Relaxed structures: Fm-3m Co2FeAl(110) on F-43m TiNiSn(110)

1 cell of Co2FeAl(110) on 1 of TiNiSn(110), with [1-10] along [1-10]; the film is strained by +4.4% and +4.4% in the plane and −4.9% along its normal. The learned potential PET-MAD placed the film on the substrate, for up to three pairs of terminations. DFT then relaxed up to 6 Å on each side of the interface, with the rest of the substrate held and the rest of the film rigid, and the same atoms of each slab alone.

The strained slab of Fm-3m Co2FeAl(110) alone (6 Al, 12 Co and 6 Fe atoms), relaxed in r2SCAN+rVV10:
24
Lattice="4.1671 0 0 0 5.8931 0 0 0 23.04" pbc="T T F"
Al 2.082 0.026 6.616
Co 4.166 1.484 6.607
Co 4.166 4.461 6.607
Fe 2.082 2.973 6.725
Fe 4.166 0.026 8.551
Co 2.082 1.509 8.556
Al 4.166 2.973 8.575
Co 2.082 4.436 8.556
Al 2.083 0.026 10.521
Co 4.166 1.493 10.512
Fe 2.083 2.973 10.528
Co 4.166 4.453 10.512
Fe 4.166 0.026 12.469
Co 2.083 1.5 12.469
Al 4.166 2.973 12.469
Co 2.083 4.446 12.469
Al 2.083 0.026 14.367
Co 4.166 1.5 14.367
Fe 2.083 2.973 14.367
Co 4.166 4.446 14.367
Fe 4.166 0.026 16.266
Co 2.083 1.5 16.266
Al 4.166 2.973 16.266
Co 2.083 4.446 16.266
